Relaxed structures: CdS0.8125Se0.1875/Cd0.75Mg0.25S on InP(001)

Each layer is strained to the substrate's lattice, and an alloy is one quasirandom cell.

A superlattice of the two layers (Cd43Mg5S44Se4), relaxed in r2SCAN:
96
Lattice="8.3226 0 0 0 8.3226 0 0 0 34.9022" pbc="T T T"
Cd 0.003 0.01 0.755
Cd 0.003 4.151 0.784
Cd 4.159 4.165 0.808
Cd 4.159 8.321 0.798
S 2.068 0.018 2.24
S 6.255 0.018 2.234
S 6.251 4.149 2.248
S 2.073 4.148 2.254
Cd 2.088 2.079 3.734
Cd 6.235 2.079 3.73
Cd 2.031 6.249 3.675
Cd 6.291 6.249 3.671
S 4.163 2.082 5.209
S 8.321 2.082 5.181
Se 4.162 6.245 5.212
S 8.321 6.245 5.187
Cd -0.001 0.005 6.639
Cd -0.001 4.161 6.639
Cd 4.162 0.059 6.745
Cd 4.162 4.108 6.745
S 2.045 0.009 8.15
S 6.277 0.009 8.15
S 2.045 4.157 8.153
S 6.278 4.157 8.153
Cd 2.014 2.081 9.618
Cd 6.308 2.081 9.618
Cd 2.018 6.246 9.606
Cd 6.303 6.246 9.606
Se 4.161 2.079 11.137
Se 4.161 6.249 11.137
S 0 2.074 11.15
S -0.001 6.252 11.151
Cd 8.321 0.007 12.627
Cd 8.321 4.157 12.597
Cd 4.162 0.002 12.746
Cd 4.162 4.164 12.734
S 2.046 0.019 14.147
S 2.039 4.149 14.12
S 6.283 4.148 14.123
S 6.276 0.019 14.15
Cd 2.071 2.094 15.622
Cd 6.25 2.095 15.627
Cd 2.016 6.236 15.563
Cd 6.305 6.236 15.568
S 0.002 2.083 17.094
S 4.158 2.147 17.087
S 0.001 6.239 17.098
Se 4.159 6.174 17.086
Cd 0.004 0 18.548
Cd 4.155 0.051 18.523
Mg 4.157 4.09 18.559
Cd 0.005 4.159 18.561
S 6.176 4.148 19.935
S 2.09 0 19.999
S 6.231 0.005 19.983
S 2.147 4.153 19.95
Cd 2.111 2.09 21.438
Cd 6.21 2.09 21.427
Cd 2.122 6.225 21.437
Cd 6.202 6.226 21.406
S 8.318 2.082 22.83
S 8.311 6.236 22.825
S 4.165 2.078 22.939
S 4.176 6.238 22.95
Mg 4.176 0.002 24.248
Mg 4.176 4.153 24.247
Cd 8.303 4.159 24.283
Cd 8.304 8.321 24.282
S 2.148 4.159 25.604
S 2.151 8.322 25.618
S 6.167 0.058 25.676
S 6.17 4.095 25.664
Cd 6.203 6.233 27.049
Cd 2.121 2.085 27.074
Mg 6.217 2.083 27.062
Cd 2.116 6.235 27.063
S 8.269 2.082 28.4
S 4.233 2.143 28.503
S 8.318 6.24 28.454
S 4.163 6.181 28.563
Cd 4.174 0.016 29.903
Cd 8.315 0.016 29.883
Mg 4.169 4.146 29.914
Cd 8.312 4.145 29.895
S 2.076 0.008 31.332
S 2.133 4.152 31.273
S 6.186 4.161 31.299
S 6.252 0 31.359
Cd 2.095 2.098 32.772
Cd 6.228 2.099 32.783
Cd 2.089 6.224 32.756
Cd 6.236 6.224 32.786
S 0.004 2.093 34.209
S 4.158 2.086 34.249
S 0.009 6.23 34.224
S 4.154 6.239 34.242
